Relaxed structures: R-3m Ba2NF(01-12) on I41/amd TiO2(101)

3 cells of Ba2NF(01-12) on 4 of TiO2(101), with [2-1-10] along [010]; the film is strained by −1.9% and −4.8% in the plane and +2.7% along its normal. The learned potential PET-MAD placed the film on the substrate, for up to three pairs of terminations. DFT then relaxed up to 6 Å on each side of the interface, with the rest of the substrate held and the rest of the film rigid, and the same atoms of each slab alone.

The interface (42 Ba, 21 F, 21 N, 96 O and 48 Ti atoms), relaxed in r2SCAN+rVV10:
228
Lattice="3.7853 0 0 0 20.4832 0 0 0 60.48" pbc="T T F"
O 3.781 0.949 7.735
O 1.888 6.07 7.735
O 3.781 11.191 7.735
O 1.888 16.312 7.735
O 1.89 3.062 8.368
O 3.783 8.183 8.368
O 1.89 13.304 8.368
O 3.783 18.425 8.368
Ti 3.782 2.561 8.589
Ti 1.889 7.681 8.589
Ti 3.782 12.802 8.589
Ti 1.889 17.923 8.589
O 3.782 4.516 9.139
O 1.89 9.637 9.139
O 3.782 14.757 9.139
O 1.89 19.878 9.139
Ti 1.884 4.893 9.157
Ti 3.777 10.013 9.157
Ti 1.884 15.134 9.157
Ti 3.777 20.255 9.157
O 3.784 1.625 10.098
O 1.891 6.746 10.098
O 3.784 11.867 10.098
O 1.891 16.988 10.098
O 1.891 4.502 11.196
O 3.784 9.622 11.196
O 1.891 14.743 11.196
O 3.784 19.864 11.196
Ti 0.004 1.138 11.993
Ti 1.897 6.258 11.993
Ti 0.004 11.379 11.993
Ti 1.897 16.5 11.993
O 1.893 1.54 12.119
O 0 6.661 12.119
O 1.893 11.782 12.119
O 0 16.902 12.119
O 0 3.019 12.674
O 1.893 8.14 12.674
O 0 13.26 12.674
O 1.893 18.381 12.674
Ti 1.893 3.386 12.82
Ti 0 8.506 12.82
Ti 1.893 13.627 12.82
Ti 0 18.748 12.82
O 0 0.109 13.554
O 1.893 5.229 13.554
O 0 10.35 13.554
O 1.893 15.471 13.554
O 1.893 3.053 14.725
O 0 8.174 14.725
O 1.893 13.295 14.725
O 0 18.415 14.725
Ti 1.893 4.897 15.458
Ti 0 10.018 15.458
Ti 1.893 15.138 15.458
Ti 0 20.259 15.458
O 1.893 0.143 15.604
O 0 5.264 15.604
O 1.893 10.385 15.604
O 0 15.505 15.604
O 0 1.62 16.192
O 1.893 6.74 16.192
O 0 11.861 16.192
O 1.893 16.982 16.192
Ti 1.893 1.986 16.338
Ti 0 7.107 16.338
Ti 1.893 12.228 16.338
Ti 0 17.349 16.338
O 1.893 3.83 17.071
O 0 8.951 17.071
O 1.893 14.072 17.071
O 0 19.193 17.071
O 1.893 1.654 18.242
O 0 6.775 18.242
O 1.893 11.896 18.242
O 0 17.016 18.242
Ti 1.893 3.498 18.976
Ti 0 8.619 18.976
Ti 1.893 13.739 18.976
Ti 0 18.86 18.976
O 0 3.865 19.122
O 1.893 8.985 19.122
O 0 14.106 19.122
O 1.893 19.227 19.122
O 0 0.221 19.709
O 1.893 5.341 19.709
O 0 10.462 19.709
O 1.893 15.583 19.709
Ti 1.893 0.588 19.855
Ti 0 5.708 19.855
Ti 1.893 10.829 19.855
Ti 0 15.95 19.855
O 1.893 2.431 20.588
O 0 7.552 20.588
O 1.893 12.673 20.588
O 0 17.794 20.588
O 1.893 0.255 21.76
O 0 5.376 21.76
O 1.893 10.497 21.76
O 0 15.617 21.76
Ti 1.893 2.099 22.493
Ti 0 7.219 22.493
Ti 1.893 12.34 22.493
Ti 0 17.461 22.493
O 0.002 2.436 22.646
O 1.897 7.56 22.643
O 3.783 12.69 22.64
O 1.89 17.797 22.651
O 1.896 3.93 23.212
O 0.005 9.056 23.194
O 1.889 14.179 23.205
O 3.782 19.293 23.206
Ti 0.003 4.335 23.302
Ti 1.895 9.455 23.286
Ti 3.783 14.564 23.295
Ti 1.89 19.684 23.296
O 1.892 0.961 24.157
O 0.021 6.073 24.15
O 1.885 11.207 24.152
O 3.772 16.327 24.179
O 0.004 3.796 25.23
O 1.919 8.946 25.186
O 3.776 14.062 25.212
O 1.883 19.181 25.225
Ti 1.894 0.552 26.071
Ti 0.047 5.641 26.12
Ti 1.872 10.773 26.123
Ti 3.758 15.931 26.096
O 3.782 0.917 26.238
O 1.936 6.016 26.199
O 3.769 11.137 26.229
O 1.868 16.243 26.331
Ti 1.965 7.962 26.648
Ti 3.76 13.092 26.687
Ti 1.875 18.257 26.746
Ti 3.774 2.889 26.755
O 3.765 17.736 26.937
O 0.054 7.471 26.965
O 1.869 12.602 26.969
O 1.886 2.335 27.052
O 0.032 4.481 27.607
O 1.901 9.538 27.586
O 3.73 14.652 27.641
O 1.886 19.845 27.62
Ba 1.731 14.741 29.748
Ba 1.561 1.082 29.799
Ba 1.107 8.049 29.881
N 3.406 2.008 31.32
N 3.556 15.721 31.326
N 3.208 8.906 31.411
F 1.342 5.926 31.511
F 1.596 12.73 31.469
F 1.517 19.548 31.5
Ba 1.482 3.454 32.531
Ba 1.609 17.118 32.548
Ba 1.407 10.318 32.653
Ba 3.409 0.162 33.092
Ba 3.238 6.978 33.115
Ba 3.49 13.851 33.069
F 3.402 4.557 34.568
F 3.32 11.408 34.589
F 3.431 18.226 34.595
N 1.54 14.875 34.747
N 1.499 1.231 34.75
N 1.429 8.073 34.757
Ba 3.381 2.268 36.252
Ba 1.483 6 36.315
Ba 3.381 9.096 36.252
Ba 1.483 12.828 36.315
Ba 3.381 15.923 36.252
Ba 1.483 19.655 36.315
N 3.38 0.161 37.956
F 1.487 3.576 37.953
N 3.38 6.989 37.956
F 1.487 10.404 37.953
N 3.38 13.816 37.956
F 1.487 17.232 37.953
Ba 1.488 1.153 39.591
Ba 1.488 7.981 39.591
Ba 1.488 14.809 39.591
Ba 3.376 4.885 39.654
Ba 3.376 11.713 39.654
Ba 3.376 18.54 39.654
F 3.38 2.461 41.292
N 1.487 5.874 41.295
F 3.38 9.289 41.292
N 1.487 12.702 41.295
F 3.38 16.117 41.292
N 1.487 19.529 41.295
Ba 3.381 0.038 42.93
Ba 3.381 6.866 42.93
Ba 3.381 13.694 42.93
Ba 1.483 3.77 42.993
Ba 1.483 10.598 42.993
Ba 1.483 17.426 42.993
F 1.487 1.346 44.632
N 3.38 4.759 44.634
F 1.487 8.174 44.632
N 3.38 11.587 44.634
F 1.487 15.002 44.632
N 3.38 18.415 44.634
Ba 3.376 2.655 46.333
Ba 1.488 5.751 46.269
Ba 3.376 9.483 46.333
Ba 1.488 12.579 46.269
Ba 3.376 16.311 46.333
Ba 1.488 19.407 46.269
N 1.492 3.72 47.895
N 1.492 10.547 47.895
N 1.492 17.375 47.895
F 3.381 0.422 48.104
F 3.381 7.25 48.104
F 3.381 14.078 48.104
Ba 3.381 4.829 49.434
Ba 3.381 11.657 49.434
Ba 3.381 18.485 49.434
Ba 1.484 1.59 49.971
Ba 1.484 8.418 49.971
Ba 1.484 15.246 49.971
F 1.495 6.003 51.149
F 1.495 12.83 51.149
F 1.495 19.658 51.149
N 3.374 3.002 51.362
N 3.374 9.83 51.362
N 3.374 16.657 51.362
Ba 1.49 3.939 52.717
Ba 1.49 10.766 52.717
Ba 1.49 17.594 52.717

The strained slab of R-3m Ba2NF(01-12) alone (42 Ba, 21 F and 21 N atoms), relaxed in r2SCAN+rVV10:
84
Lattice="3.7853 0 0 0 20.4832 0 0 0 36" pbc="T T F"
Ba 1.485 1.062 6.591
Ba 1.485 7.889 6.591
Ba 1.485 14.718 6.591
N 3.379 1.966 7.955
N 3.379 8.794 7.955
N 3.38 15.622 7.955
F 1.485 5.849 8.163
F 1.485 12.677 8.162
F 1.485 19.505 8.163
Ba 1.484 3.402 9.378
Ba 1.483 10.23 9.377
Ba 1.484 17.057 9.378
Ba 3.377 0.128 9.85
Ba 3.377 6.955 9.85
Ba 3.377 13.783 9.849
F 3.379 4.547 11.196
F 3.379 11.375 11.196
F 3.379 18.203 11.197
N 1.486 1.307 11.367
N 1.486 8.134 11.367
N 1.486 14.962 11.367
Ba 3.377 2.336 12.96
Ba 1.479 6.068 13.024
Ba 3.377 9.164 12.96
Ba 1.479 12.896 13.024
Ba 3.377 15.992 12.96
Ba 1.479 19.723 13.024
N 3.376 0.229 14.664
F 1.483 3.644 14.662
N 3.376 7.057 14.664
F 1.483 10.472 14.662
N 3.376 13.885 14.664
F 1.483 17.3 14.662
Ba 1.484 1.221 16.299
Ba 1.484 8.049 16.299
Ba 1.484 14.877 16.299
Ba 3.372 4.953 16.363
Ba 3.372 11.781 16.363
Ba 3.372 18.609 16.363
F 3.376 2.529 18.001
N 1.483 5.942 18.003
F 3.376 9.357 18.001
N 1.483 12.77 18.003
F 3.376 16.185 18.001
N 1.483 19.598 18.003
Ba 3.377 0.107 19.638
Ba 3.377 6.934 19.638
Ba 3.377 13.762 19.638
Ba 1.479 3.838 19.702
Ba 1.479 10.666 19.702
Ba 1.479 17.494 19.702
F 1.483 1.415 21.34
N 3.376 4.827 21.342
F 1.483 8.242 21.34
N 3.376 11.655 21.342
F 1.483 15.07 21.34
N 3.376 18.483 21.342
Ba 3.372 2.724 23.041
Ba 1.484 5.82 22.977
Ba 3.372 9.551 23.041
Ba 1.484 12.647 22.977
Ba 3.372 16.379 23.041
Ba 1.484 19.475 22.977
N 1.488 3.788 24.604
N 1.488 10.616 24.604
N 1.488 17.443 24.604
F 3.377 0.49 24.812
F 3.377 7.318 24.812
F 3.377 14.146 24.812
Ba 3.377 4.897 26.143
Ba 3.377 11.725 26.143
Ba 3.377 18.553 26.143
Ba 1.48 1.659 26.68
Ba 1.48 8.486 26.68
Ba 1.48 15.314 26.68
F 1.491 6.071 27.857
F 1.491 12.899 27.857
F 1.491 19.726 27.857
N 3.37 3.07 28.071
N 3.37 9.898 28.071
N 3.37 16.726 28.071
Ba 1.486 4.007 29.425
Ba 1.486 10.835 29.425
Ba 1.486 17.662 29.425
